Relaxed point defects in BaTa2O6 (P-31m)

Each is one defect in a periodic cell, named by the atoms that it adds and removes. Nearby atoms may have rearranged, and its site needn't be the most stable one. Unless it was free, the lattice is the bulk crystal's, which may come from another functional.

Mo in place of one Ta atom (Ba8MoO48Ta15, charge -3), relaxed in HSE06:
72
Lattice="-5.3513 -9.2688 0 -10.7027 0 0 0 0 -11.3571" pbc="T T T"
Ba -13.338 -4.573 -11.309
Ba -8.097 -4.594 -11.272
Ba -10.71 -9.233 -11.217
Ba -10.699 -0.008 -11.237
O -6.001 -4.603 -9.884
O -3.686 -6.369 -9.826
O -9.098 -6.487 -9.671
O -11.178 -4.604 -9.685
O -9.098 -2.701 -9.669
O -14.026 -9.233 -9.559
O -6.336 -7.56 -9.557
O -11.775 -7.438 -9.631
O -3.67 -2.904 -9.559
O -1.088 -1.854 -9.632
O -6.351 -1.789 -9.606
O -3.243 -0.007 -9.618
Ta -10.767 -6.23 -8.575
Ta -13.669 -7.584 -8.457
Ta -7.914 -7.606 -8.514
Mo -5.165 -6.064 -8.524
Ta -5.326 -3.422 -8.549
Ta -10.665 -3.041 -8.534
Ta -7.89 -1.491 -8.513
Ta -2.758 -1.5 -8.469
O -12.433 -6.4 -7.458
O -7.045 -6.256 -7.51
O -6.941 -2.954 -7.478
O -9.681 -7.342 -7.397
O -10.318 -4.613 -7.375
O -4.288 -1.838 -7.394
O -7.392 -0.003 -7.418
O -7.566 -9.174 -7.342
O -1.514 -2.586 -7.319
O -9.512 -1.95 -7.349
O -15.111 -7.651 -7.229
O -4.54 -4.679 -7.246
Ba -10.628 -9.253 -5.829
Ba -8.16 -4.602 -5.819
Ba -10.767 -0.187 -5.785
Ba -13.176 -4.518 -5.749
O -13.964 -9.245 -3.951
O -6.378 -7.462 -3.96
O -11.747 -7.435 -3.966
O -9.059 -6.481 -3.953
O -11.173 -4.647 -3.96
O -9.1 -2.755 -3.96
O -3.751 -2.793 -3.955
O -11.801 -1.917 -3.958
O -6.403 -1.789 -3.957
O -3.212 -0.011 -3.95
O -3.687 -6.379 -3.934
O -5.996 -4.621 -3.941
Ta -13.389 -7.706 -2.86
Ta -5.341 -6.167 -2.879
Ta -5.364 -3.096 -2.859
Ta -7.991 -7.72 -2.841
Ta -10.687 -6.207 -2.839
Ta -10.687 -3.091 -2.812
Ta -8.011 -1.518 -2.85
Ta -2.691 -1.545 -2.822
O -4.315 -7.465 -1.774
O -4.745 -4.629 -1.781
O -12.806 -9.254 -1.738
O -9.628 -7.452 -1.732
O -12.311 -6.475 -1.736
O -6.96 -6.45 -1.746
O -10.173 -4.646 -1.707
O -12.3 -2.776 -1.703
O -6.972 -2.798 -1.745
O -9.623 -1.845 -1.713
O -4.292 -1.839 -1.717
O -2.089 -0.001 -1.73

La in place of one Ba atom (Ba7LaO48Ta16, charge -1), loosely relaxed in r2SCAN:
72
Lattice="-5.3513 -9.2688 0 -10.7027 0 0 0 0 -11.3571" pbc="T T T"
Ba -13.27 -4.589 -11.3
Ba -8.154 -4.418 -11.295
Ba -5.44 -0.07 -11.3
La -10.504 -0.341 -11.157
O -13.915 -9.154 -9.765
O -9.297 -2.432 -9.828
O -1.166 -1.795 -9.765
O -11.652 -7.333 -9.702
O -14.383 -6.382 -9.69
O -11.078 -4.569 -9.727
O -3.878 -2.842 -9.704
O -6.555 -1.954 -9.725
O -3.333 -0.003 -9.689
O -6.059 -8.042 -9.618
O -8.911 -6.399 -9.647
O -6.054 -4.749 -9.648
Ta -7.825 -7.664 -8.61
Ta -13.348 -7.576 -8.618
Ta -5.504 -6.323 -8.61
Ta -2.816 -1.497 -8.617
Ta -10.564 -6.161 -8.53
Ta -5.435 -3.2 -8.531
Ta -10.758 -3.036 -8.537
Ta -8.046 -1.468 -8.536
O -12.706 -9.229 -7.55
O -1.708 -2.884 -7.552
O -12.238 -6.369 -7.463
O -10.037 -4.529 -7.463
O -7.114 -2.84 -7.464
O -4.415 -1.859 -7.461
O -9.697 -1.741 -7.454
O -14.864 -7.413 -7.421
O -9.563 -7.338 -7.4
O -4.923 -4.655 -7.398
O -2.199 -0.103 -7.421
O -6.793 -6.772 -7.132
Ba -10.584 -9.19 -5.758
Ba -5.475 -9.053 -5.756
Ba -2.805 -4.697 -5.758
Ba -7.927 -4.805 -5.717
O -11.724 -1.821 -3.957
O -8.611 -0.026 -3.958
O -8.563 -9.234 -3.863
O -11.799 -7.482 -3.928
O -6.453 -7.358 -3.859
O -9.107 -6.478 -3.888
O -3.774 -6.47 -3.861
O -11.33 -4.662 -3.943
O -5.886 -4.622 -3.888
O -9.031 -2.895 -3.913
O -3.674 -2.79 -3.929
O -6.351 -1.787 -3.942
Ta -10.701 -3.118 -2.877
Ta -8.003 -1.56 -2.874
Ta -13.428 -7.756 -2.799
Ta -10.741 -6.213 -2.822
Ta -5.301 -3.073 -2.824
Ta -2.622 -1.517 -2.798
Ta -8.025 -7.703 -2.693
Ta -5.369 -6.17 -2.69
O -7.318 -9.25 -1.656
O -4.384 -7.558 -1.656
O -9.694 -7.474 -1.666
O -12.369 -6.509 -1.691
O -10.197 -4.658 -1.712
O -4.734 -4.611 -1.665
O -12.258 -2.765 -1.686
O -6.921 -2.769 -1.713
O -9.639 -1.842 -1.696
O -4.232 -1.811 -1.692
O -7.532 -0.036 -1.683
O -7.023 -6.373 -1.614

La in place of one Ba atom (Ba7LaO48Ta16, atomic moments summing to 0.8 μB), loosely relaxed in r2SCAN:
72
Lattice="-5.3513 -9.2688 0 -10.7027 0 0 0 0 -11.3571" pbc="T T T"
Ba -13.28 -4.599 -11.333
Ba -8.143 -4.433 -11.331
Ba -5.429 -0.066 -11.333
La -10.51 -0.331 -11.208
O -9.287 -2.449 -9.837
O -8.682 -9.267 -9.66
O -13.953 -9.155 -9.747
O -11.668 -7.337 -9.702
O -3.687 -6.382 -9.661
O -11.09 -4.577 -9.732
O -3.866 -2.831 -9.703
O -6.543 -1.949 -9.73
O -1.147 -1.762 -9.747
O -6.13 -7.919 -9.64
O -8.905 -6.404 -9.643
O -6.054 -4.758 -9.643
Ta -7.885 -7.711 -8.601
Ta -13.322 -7.602 -8.594
Ta -5.433 -6.295 -8.601
Ta -10.744 -3.037 -8.552
Ta -8.05 -1.481 -8.552
Ta -2.808 -1.533 -8.594
Ta -10.575 -6.15 -8.545
Ta -5.44 -3.185 -8.545
O -12.711 -9.235 -7.554
O -1.7 -2.881 -7.555
O -12.227 -6.38 -7.456
O -10.039 -4.541 -7.473
O -7.102 -2.845 -7.474
O -4.412 -1.873 -7.455
O -9.684 -1.763 -7.455
O -14.868 -7.401 -7.413
O -9.573 -7.388 -7.438
O -4.873 -4.672 -7.436
O -2.209 -0.093 -7.413
O -6.816 -6.732 -7.223
Ba -10.599 -9.208 -5.716
Ba -5.457 -9.084 -5.717
Ba -7.939 -4.783 -5.687
Ba -2.782 -4.693 -5.716
O -11.725 -1.829 -3.953
O -8.604 -0.029 -3.954
O -8.558 -9.236 -3.865
O -11.802 -7.48 -3.927
O -6.458 -7.351 -3.879
O -9.112 -6.479 -3.895
O -3.774 -6.475 -3.864
O -11.328 -4.657 -3.936
O -5.883 -4.617 -3.896
O -9.033 -2.891 -3.891
O -3.674 -2.786 -3.927
O -6.356 -1.787 -3.936
Ta -10.704 -3.117 -2.861
Ta -8.002 -1.557 -2.859
Ta -13.429 -7.756 -2.795
Ta -10.743 -6.215 -2.821
Ta -5.299 -3.073 -2.822
Ta -2.622 -1.515 -2.793
Ta -8.024 -7.7 -2.703
Ta -5.372 -6.17 -2.701
O -7.314 -9.244 -1.655
O -4.391 -7.558 -1.656
O -9.688 -7.47 -1.668
O -12.368 -6.513 -1.686
O -10.205 -4.66 -1.701
O -4.74 -4.614 -1.668
O -12.256 -2.755 -1.67
O -6.915 -2.763 -1.702
O -9.646 -1.829 -1.676
O -4.229 -1.813 -1.686
O -7.54 -0.032 -1.668
O -7.021 -6.376 -1.625

La in place of one Ba atom (Ba15LaO96Ta32, charge +1), relaxed in r2SCAN:
144
Lattice="10.7027 9.2688 0 -10.7027 9.2688 0 0 9.2688 11.3571" pbc="T T T"
La 0 0.004 -0.001
Ba 2.721 4.708 0.001
Ba -5.257 9.271 0.009
Ba 0.001 9.271 0
Ba -2.72 13.825 -0.001
Ba 2.721 13.824 0.001
O 1.616 2.793 1.617
O -8.75 9.268 1.641
O 7.473 9.268 1.609
O 9.728 10.956 1.631
O 1.621 15.737 1.622
O -0.972 16.848 1.632
O -0.568 4.635 1.681
O -3.739 6.497 1.734
O 1.61 6.484 1.724
O -6.398 7.447 1.691
O -1.064 7.437 1.741
O 4.274 7.416 1.714
O 2.128 9.269 1.734
O -6.401 11.092 1.69
O -1.067 11.102 1.741
O 4.271 11.124 1.713
O -3.741 12.037 1.733
O 1.606 12.053 1.724
O 6.973 12.076 1.673
O -5.878 13.901 1.704
O -0.568 13.903 1.683
O 4.823 13.906 1.705
O -3.727 15.728 1.674
O -3.208 9.268 1.758
Ta 8.025 10.799 2.748
Ta -2.675 17.007 2.747
Ta 0.014 3.081 2.752
Ta 0.001 6.167 2.837
Ta -8.036 10.821 2.76
Ta -5.36 12.36 2.843
Ta -0.002 12.369 2.839
Ta 5.361 12.353 2.83
Ta 5.344 15.447 2.844
Ta -5.34 15.454 2.831
Ta 0.015 15.456 2.755
Ta 2.668 16.985 2.759
Ta -2.672 7.721 2.883
Ta 2.674 7.722 2.862
Ta -2.675 10.815 2.883
Ta 2.671 10.816 2.861
O 9.078 12.078 3.823
O -1.622 15.729 3.826
O 3.258 18.538 3.831
O 0.581 4.595 3.909
O 6.425 11.062 3.9
O -7.017 12.092 3.906
O 0.577 13.941 3.913
O 3.689 15.718 3.908
O -4.275 16.741 3.9
O 1.064 16.7 3.897
O -2.132 18.537 3.892
O 1.062 20.375 3.896
O -1.606 6.449 3.98
O -4.303 7.417 3.991
O 1.063 7.402 3.99
O -2.132 9.268 4.02
O 3.213 9.269 3.99
O -4.306 11.118 3.989
O 1.061 11.133 3.99
O -1.61 12.087 3.981
O 3.756 12.062 3.973
O -4.794 13.909 3.96
O 5.908 13.896 3.96
O -6.944 15.746 3.974
Ba -0.018 18.537 5.629
Ba -5.351 9.266 5.678
Ba 0.019 9.267 5.727
Ba -8.042 13.926 5.678
Ba -2.66 13.927 5.678
Ba 2.662 13.882 5.677
Ba 8.042 13.882 5.679
Ba -5.351 18.535 5.679
O 2.134 18.537 7.336
O -3.685 12.091 7.45
O 6.947 12.062 7.384
O -5.907 13.909 7.397
O -0.579 13.864 7.446
O 4.795 13.896 7.397
O -3.757 15.746 7.383
O 1.607 15.718 7.376
O 7.015 15.716 7.449
O -1.062 16.671 7.367
O 4.304 16.686 7.366
O -3.212 18.538 7.367
O -1.06 20.402 7.367
O 4.307 20.387 7.367
O 1.61 21.356 7.376
O -0.577 23.21 7.445
O -1.063 7.43 7.46
O -3.257 9.268 7.525
O 2.134 9.268 7.464
O -1.061 11.106 7.459
O 4.279 11.063 7.457
O 1.626 12.078 7.532
O -9.079 15.729 7.532
O -6.426 16.742 7.457
Ta -5.341 12.359 8.513
Ta 5.343 12.352 8.527
Ta 0 15.436 8.519
Ta 5.359 15.446 8.512
Ta -5.362 15.454 8.526
Ta -2.672 16.99 8.495
Ta 2.673 16.99 8.474
Ta -2.671 20.084 8.495
Ta 2.676 20.084 8.473
Ta 0.003 21.638 8.519
Ta -2.665 10.82 8.596
Ta 2.679 10.798 8.608
Ta -0.013 12.349 8.603
Ta -8.026 17.007 8.61
Ta 8.035 16.984 8.597
Ta -0.014 24.725 8.603
O -1.608 15.752 9.633
O 3.74 15.766 9.622
O -4.273 16.684 9.642
O 1.065 16.705 9.615
O -2.127 18.537 9.623
O 3.209 18.537 9.598
O -4.271 20.392 9.644
O 1.068 20.371 9.615
O -1.605 21.321 9.633
O 3.743 21.306 9.623
O 0.975 10.956 9.724
O -1.616 12.063 9.737
O 3.73 12.076 9.683
O -4.823 13.901 9.652
O 0.569 13.903 9.675
O 5.88 13.905 9.652
O -6.975 15.728 9.682
O 6.399 16.715 9.666
O -9.729 16.849 9.724
O -7.472 18.537 9.747
O 8.752 18.535 9.715
O 6.402 20.359 9.666
O 0.569 23.171 9.675
O -1.62 25.006 9.736
Ba 5.258 18.538 11.348
Ba -2.72 13.977 11.355

La in place of one Ba atom (Ba7LaO48Ta16, atomic moments summing to 0.8 μB), loosely relaxed in HSE06:
72
Lattice="-5.3513 -9.2688 0 -10.7027 0 0 0 0 -11.3571" pbc="T T T"
Ba -13.292 -4.606 -11.326
Ba -8.119 -4.472 -11.337
La -10.577 -0.222 -11.261
Ba -5.413 -0.062 -11.327
O -9.221 -2.564 -9.78
O -8.656 -9.263 -9.674
O -14.002 -9.195 -9.728
O -6.168 -7.849 -9.68
O -11.7 -7.353 -9.694
O -3.699 -6.4 -9.673
O -11.132 -4.593 -9.702
O -3.835 -2.809 -9.695
O -6.509 -1.921 -9.701
O -1.088 -1.74 -9.726
O -8.935 -6.39 -9.625
O -6.046 -4.722 -9.628
Ta -7.901 -7.693 -8.61
Ta -13.362 -7.631 -8.6
Ta -5.437 -6.269 -8.609
Ta -10.727 -3.059 -8.55
Ta -8.042 -1.508 -8.551
Ta -2.762 -1.51 -8.6
Ta -10.617 -6.173 -8.531
Ta -5.398 -3.158 -8.531
O -12.737 -9.243 -7.556
O -1.682 -2.861 -7.558
O -9.607 -7.424 -7.46
O -12.266 -6.418 -7.454
O -4.821 -4.658 -7.458
O -7.049 -2.826 -7.453
O -4.364 -1.851 -7.454
O -14.908 -7.42 -7.436
O -10.084 -4.578 -7.45
O -9.659 -1.809 -7.435
O -2.171 -0.067 -7.435
O -6.843 -6.682 -7.255
Ba -10.647 -9.226 -5.728
Ba -5.435 -9.119 -5.734
Ba -7.967 -4.736 -5.686
Ba -2.737 -4.665 -5.728
O -11.749 -1.844 -3.952
O -8.572 -0.015 -3.955
O -11.786 -7.46 -3.92
O -6.452 -7.364 -3.886
O -9.093 -6.464 -3.882
O -11.308 -4.649 -3.927
O -5.905 -4.627 -3.883
O -9.047 -2.862 -3.881
O -3.693 -2.797 -3.917
O -6.366 -1.8 -3.926
O -8.582 -9.247 -3.844
O -3.755 -6.46 -3.845
Ta -13.409 -7.748 -2.797
Ta -10.726 -6.202 -2.815
Ta -10.71 -3.106 -2.847
Ta -5.315 -3.083 -2.815
Ta -8.003 -1.547 -2.847
Ta -2.637 -1.53 -2.795
Ta -8.022 -7.707 -2.722
Ta -5.369 -6.178 -2.722
O -7.296 -9.256 -1.671
O -4.39 -7.583 -1.673
O -9.671 -7.463 -1.678
O -12.35 -6.513 -1.69
O -10.199 -4.645 -1.702
O -4.756 -4.628 -1.677
O -12.267 -2.759 -1.674
O -6.929 -2.761 -1.703
O -9.663 -1.794 -1.686
O -4.236 -1.831 -1.689
O -7.529 -0.023 -1.674
O -6.997 -6.42 -1.63

La in place of one Ba atom (Ba7LaO48Ta16, charge -1), loosely relaxed in HSE06:
72
Lattice="-5.3513 -9.2688 0 -10.7027 0 0 0 0 -11.3571" pbc="T T T"
Ba -13.286 -4.597 -11.297
Ba -8.146 -4.431 -11.298
Ba -5.427 -0.061 -11.297
La -10.505 -0.338 -11.118
O -9.29 -2.444 -9.82
O -13.927 -9.164 -9.745
O -11.657 -7.344 -9.684
O -14.385 -6.393 -9.682
O -11.091 -4.575 -9.712
O -3.866 -2.844 -9.685
O -6.543 -1.946 -9.71
O -1.152 -1.79 -9.745
O -3.322 -0.007 -9.681
O -6.074 -8.014 -9.632
O -8.92 -6.395 -9.636
O -6.054 -4.74 -9.636
Ta -7.825 -7.655 -8.607
Ta -13.36 -7.581 -8.611
Ta -5.51 -6.318 -8.606
Ta -2.807 -1.491 -8.611
Ta -10.573 -6.168 -8.526
Ta -5.426 -3.195 -8.527
Ta -10.752 -3.044 -8.534
Ta -8.041 -1.477 -8.534
O -12.717 -9.236 -7.554
O -1.696 -2.877 -7.556
O -12.25 -6.375 -7.465
O -10.047 -4.54 -7.462
O -7.099 -2.836 -7.463
O -4.404 -1.851 -7.464
O -9.686 -1.761 -7.453
O -14.875 -7.417 -7.426
O -9.571 -7.343 -7.405
O -4.914 -4.65 -7.402
O -2.192 -0.096 -7.426
O -6.803 -6.754 -7.143
Ba -10.593 -9.194 -5.764
Ba -5.477 -9.048 -5.767
Ba -2.798 -4.691 -5.765
Ba -7.932 -4.793 -5.715
O -11.734 -1.827 -3.952
O -8.601 -0.02 -3.952
O -8.563 -9.242 -3.865
O -11.793 -7.47 -3.929
O -6.451 -7.361 -3.866
O -9.102 -6.48 -3.891
O -3.766 -6.473 -3.864
O -11.32 -4.654 -3.939
O -5.886 -4.626 -3.892
O -9.042 -2.875 -3.904
O -3.687 -2.789 -3.93
O -6.363 -1.792 -3.938
Ta -10.706 -3.11 -2.869
Ta -8.007 -1.553 -2.866
Ta -13.416 -7.751 -2.802
Ta -10.731 -6.206 -2.828
Ta -5.313 -3.078 -2.829
Ta -2.632 -1.524 -2.801
Ta -8.023 -7.71 -2.708
Ta -5.364 -6.176 -2.706
O -7.327 -9.256 -1.671
O -4.374 -7.553 -1.671
O -9.684 -7.471 -1.684
O -12.357 -6.506 -1.701
O -10.191 -4.654 -1.719
O -4.741 -4.617 -1.682
O -12.268 -2.769 -1.691
O -6.929 -2.772 -1.719
O -9.644 -1.834 -1.694
O -4.241 -1.82 -1.701
O -7.523 -0.029 -1.689
O -7.013 -6.39 -1.633

Lu in place of one Ba atom (Ba7LuO48Ta16, charge +1), loosely relaxed in r2SCAN:
72
Lattice="-5.3513 -9.2688 0 -10.7027 0 0 0 0 -11.3571" pbc="T T T"
Lu -6.333 -9.262 -11.028
O -8.235 -9.265 -9.865
O -11.794 -7.483 -9.668
O -6.301 -7.514 -9.717
O -9.089 -6.557 -9.702
O -11.255 -4.671 -9.697
O -5.905 -4.594 -9.693
O -9.044 -2.86 -9.652
O -3.743 -2.699 -9.709
O -6.442 -1.777 -9.664
O -11.653 -1.746 -9.717
O -14.09 -9.267 -9.594
O -14.392 -6.402 -9.647
Ta -10.728 -6.227 -8.575
Ta -5.288 -6.117 -8.588
Ta -10.641 -3.147 -8.592
Ta -5.377 -3.037 -8.575
Ta -13.411 -7.746 -8.541
Ta -8.008 -7.69 -8.517
Ta -2.66 -1.575 -8.518
Ta -8.062 -1.52 -8.541
O -9.65 -7.515 -7.467
O -6.982 -6.409 -7.528
O -10.103 -4.674 -7.472
O -4.745 -4.59 -7.474
O -12.339 -2.862 -7.535
O -4.299 -1.753 -7.465
O -4.303 -7.381 -7.41
O -12.297 -6.489 -7.423
O -6.951 -2.785 -7.428
O -9.655 -1.889 -7.409
O -7.477 0 -7.406
O -2.158 0.001 -7.434
Ba -13.377 -4.715 -5.651
Ba -8.03 -4.557 -5.651
Ba -10.754 -9.267 -5.628
Ba -10.654 0 -5.633
O -11.778 -7.386 -3.953
O -6.422 -1.88 -3.951
O -6.439 -7.46 -3.911
O -3.751 -6.491 -3.921
O -9.058 -6.429 -3.907
O -5.922 -4.681 -3.934
O -11.268 -4.591 -3.937
O -9.105 -2.772 -3.932
O -3.709 -2.839 -3.912
O -1.084 -1.804 -3.909
O -8.568 0.001 -3.927
O -3.263 -0.001 -3.817
Ta -13.387 -7.735 -2.77
Ta -8.054 -7.692 -2.78
Ta -5.346 -6.235 -2.78
Ta -10.731 -6.141 -2.837
Ta -5.38 -3.132 -2.838
Ta -10.695 -3.038 -2.783
Ta -2.705 -1.581 -2.782
Ta -8.036 -1.536 -2.776
O -15.003 -7.496 -1.674
O -9.666 -7.392 -1.681
O -12.327 -6.451 -1.694
O -4.83 -4.673 -1.686
O -10.18 -4.601 -1.688
O -6.979 -2.826 -1.701
O -4.312 -1.887 -1.678
O -9.646 -1.787 -1.673
O -7.359 -0.003 -1.728
O -6.958 -6.538 -1.622
O -1.61 -2.747 -1.632
O -2.123 -0.004 -1.53
Ba -8.055 -4.64 -0.042
Ba -2.705 -4.628 -0.041
Ba -5.32 -0.001 -0.018

Lu in place of one Ba atom (Ba7LuO48Ta16, charge -1), loosely relaxed in r2SCAN:
72
Lattice="-5.3513 -9.2688 0 -10.7027 0 0 0 0 -11.3571" pbc="T T T"
Ba -13.281 -4.617 -11.324
Ba -8.118 -4.438 -11.296
Ba -5.413 -0.083 -11.324
Lu -10.347 -0.607 -10.835
O -9.302 -2.422 -9.835
O -13.916 -9.222 -9.744
O -11.61 -7.4 -9.702
O -8.872 -6.462 -9.683
O -14.32 -6.439 -9.705
O -6.001 -4.815 -9.68
O -11.039 -4.612 -9.72
O -3.838 -2.9 -9.705
O -6.537 -2.022 -9.722
O -1.103 -1.82 -9.745
O -3.312 -0.075 -9.708
O -5.976 -8.178 -9.648
Ta -7.769 -7.739 -8.668
Ta -5.455 -6.409 -8.666
Ta -13.311 -7.617 -8.609
Ta -10.516 -6.231 -8.554
Ta -2.794 -1.541 -8.619
Ta -5.39 -3.274 -8.542
Ta -10.727 -3.109 -8.499
Ta -7.99 -1.529 -8.501
O -12.381 -2.946 -7.557
O -7.294 -0.019 -7.56
O -12.2 -6.417 -7.47
O -9.988 -4.6 -7.461
O -7.067 -2.917 -7.459
O -4.384 -1.913 -7.466
O -14.834 -7.485 -7.438
O -9.513 -7.406 -7.438
O -4.87 -4.732 -7.432
O -9.643 -1.823 -7.43
O -2.158 -0.154 -7.44
O -6.764 -6.812 -7.198
Ba -10.568 -9.195 -5.737
Ba -5.482 -9.046 -5.712
Ba -7.89 -4.865 -5.71
Ba -2.786 -4.695 -5.734
O -11.843 -7.395 -3.96
O -3.718 -2.697 -3.967
O -14.029 -9.247 -3.895
O -8.55 -9.175 -3.921
O -6.481 -7.287 -3.883
O -9.156 -6.434 -3.918
O -3.811 -6.421 -3.911
O -11.364 -4.558 -3.888
O -5.896 -4.539 -3.919
O -6.414 -1.684 -3.888
O -1.013 -1.749 -3.899
O -9.066 -2.815 -3.782
Ta -13.467 -7.685 -2.806
Ta -10.776 -6.149 -2.842
Ta -10.729 -3.048 -2.759
Ta -5.332 -2.991 -2.848
Ta -8.042 -1.484 -2.76
Ta -2.643 -1.446 -2.81
Ta -8.056 -7.649 -2.707
Ta -5.388 -6.098 -2.708
O -12.876 -9.204 -1.655
O -7.437 -9.186 -1.663
O -9.727 -7.415 -1.688
O -4.366 -7.398 -1.659
O -12.382 -6.443 -1.709
O -7.061 -6.293 -1.659
O -10.208 -4.614 -1.67
O -4.77 -4.531 -1.685
O -6.939 -2.71 -1.669
O -1.63 -2.725 -1.66
O -4.265 -1.753 -1.715
O -9.7 -1.724 -1.528

Lu in place of one Ba atom (Ba7LuO48Ta16, atomic moments summing to 0.8 μB), loosely relaxed in r2SCAN:
72
Lattice="-5.3513 -9.2688 0 -10.7027 0 0 0 0 -11.3571" pbc="T T T"
Ba -13.294 -4.622 -11.354
Ba -5.4 -0.072 -11.354
Ba -8.114 -4.45 -11.335
Lu -10.335 -0.627 -10.874
O -9.299 -2.424 -9.85
O -13.95 -9.218 -9.727
O -11.627 -7.398 -9.704
O -8.859 -6.468 -9.677
O -14.331 -6.437 -9.675
O -6.006 -4.827 -9.675
O -11.041 -4.618 -9.728
O -3.828 -2.886 -9.705
O -6.528 -2.019 -9.728
O -1.089 -1.788 -9.728
O -3.307 -0.066 -9.677
O -6.033 -8.076 -9.638
Ta -7.826 -7.781 -8.653
Ta -5.39 -6.379 -8.653
Ta -13.285 -7.637 -8.586
Ta -10.525 -6.22 -8.568
Ta -5.394 -3.26 -8.559
Ta -2.788 -1.574 -8.592
Ta -10.717 -3.109 -8.512
Ta -7.994 -1.538 -8.513
O -12.376 -2.944 -7.563
O -7.302 -0.02 -7.564
O -9.519 -7.454 -7.475
O -12.185 -6.427 -7.463
O -4.826 -4.749 -7.472
O -9.99 -4.61 -7.472
O -7.056 -2.919 -7.469
O -4.384 -1.926 -7.46
O -14.834 -7.463 -7.426
O -9.63 -1.847 -7.432
O -2.17 -0.144 -7.427
O -6.785 -6.773 -7.277
Ba -10.585 -9.202 -5.696
Ba -5.469 -9.063 -5.673
Ba -7.909 -4.83 -5.674
Ba -2.773 -4.689 -5.696
O -11.85 -7.394 -3.96
O -3.714 -2.693 -3.964
O -14.023 -9.256 -3.892
O -8.546 -9.177 -3.929
O -6.489 -7.277 -3.907
O -9.167 -6.437 -3.93
O -3.815 -6.434 -3.923
O -11.364 -4.556 -3.882
O -5.887 -4.533 -3.931
O -11.712 -1.755 -3.895
O -6.415 -1.687 -3.882
O -9.064 -2.819 -3.762
Ta -13.473 -7.689 -2.803
Ta -10.78 -6.153 -2.841
Ta -5.325 -2.993 -2.845
Ta -2.639 -1.441 -2.806
Ta -8.058 -7.646 -2.721
Ta -5.391 -6.098 -2.723
Ta -10.731 -3.052 -2.748
Ta -8.037 -1.486 -2.749
O -7.44 -9.178 -1.667
O -9.724 -7.412 -1.692
O -4.372 -7.395 -1.664
O -12.385 -6.452 -1.705
O -7.062 -6.292 -1.676
O -10.223 -4.62 -1.659
O -4.771 -4.537 -1.69
O -6.926 -2.704 -1.658
O -4.256 -1.759 -1.708
O -12.886 -9.205 -1.641
O -1.625 -2.714 -1.645
O -9.696 -1.73 -1.505

Lu in place of one Ba atom (Ba7LuO48Ta16, charge +1), loosely relaxed in HSE06:
72
Lattice="-5.3513 -9.2688 0 -10.7027 0 0 0 0 -11.3571" pbc="T T T"
Lu -6.334 -9.262 -11.025
O -8.246 -9.265 -9.856
O -11.792 -7.477 -9.661
O -6.308 -7.513 -9.705
O -9.091 -6.554 -9.69
O -11.253 -4.668 -9.684
O -5.904 -4.597 -9.681
O -3.747 -2.699 -9.696
O -6.436 -1.779 -9.655
O -11.657 -1.744 -9.704
O -14.079 -9.267 -9.585
O -14.391 -6.403 -9.64
O -9.044 -2.854 -9.646
Ta -10.727 -6.224 -8.57
Ta -5.285 -6.121 -8.586
Ta -10.64 -3.142 -8.591
Ta -5.378 -3.042 -8.569
Ta -13.407 -7.745 -8.54
Ta -8.016 -7.697 -8.518
Ta -2.664 -1.569 -8.519
Ta -8.055 -1.521 -8.54
O -9.652 -7.514 -7.47
O -6.981 -6.42 -7.537
O -10.105 -4.669 -7.476
O -4.748 -4.595 -7.475
O -12.34 -2.855 -7.546
O -4.298 -1.761 -7.466
O -4.298 -7.384 -7.416
O -12.295 -6.492 -7.425
O -6.95 -2.785 -7.429
O -9.648 -1.889 -7.415
O -7.475 0 -7.412
O -2.165 0.001 -7.434
Ba -10.758 -9.266 -5.622
Ba -13.374 -4.716 -5.644
Ba -8.03 -4.555 -5.645
Ba -10.651 -0.001 -5.619
O -11.779 -7.383 -3.95
O -6.443 -7.449 -3.908
O -3.751 -6.49 -3.919
O -9.059 -6.43 -3.903
O -5.92 -4.675 -3.932
O -11.267 -4.597 -3.935
O -9.106 -2.77 -3.928
O -3.713 -2.832 -3.909
O -6.422 -1.879 -3.948
O -1.086 -1.811 -3.905
O -8.565 0 -3.921
O -3.263 -0.001 -3.806
Ta -13.387 -7.734 -2.775
Ta -8.056 -7.691 -2.782
Ta -5.344 -6.227 -2.786
Ta -10.731 -6.143 -2.838
Ta -5.383 -3.128 -2.839
Ta -10.696 -3.045 -2.789
Ta -2.703 -1.582 -2.783
Ta -8.033 -1.538 -2.78
O -15.004 -7.491 -1.689
O -9.665 -7.392 -1.689
O -12.326 -6.454 -1.702
O -4.829 -4.669 -1.696
O -10.178 -4.604 -1.697
O -6.98 -2.828 -1.709
O -4.309 -1.889 -1.687
O -9.644 -1.796 -1.688
O -7.365 -0.003 -1.737
O -6.955 -6.537 -1.634
O -1.608 -2.748 -1.643
O -2.123 -0.003 -1.538
Ba -8.055 -4.637 -0.047
Ba -2.702 -4.629 -0.047
Ba -5.331 -0.001 -0.034
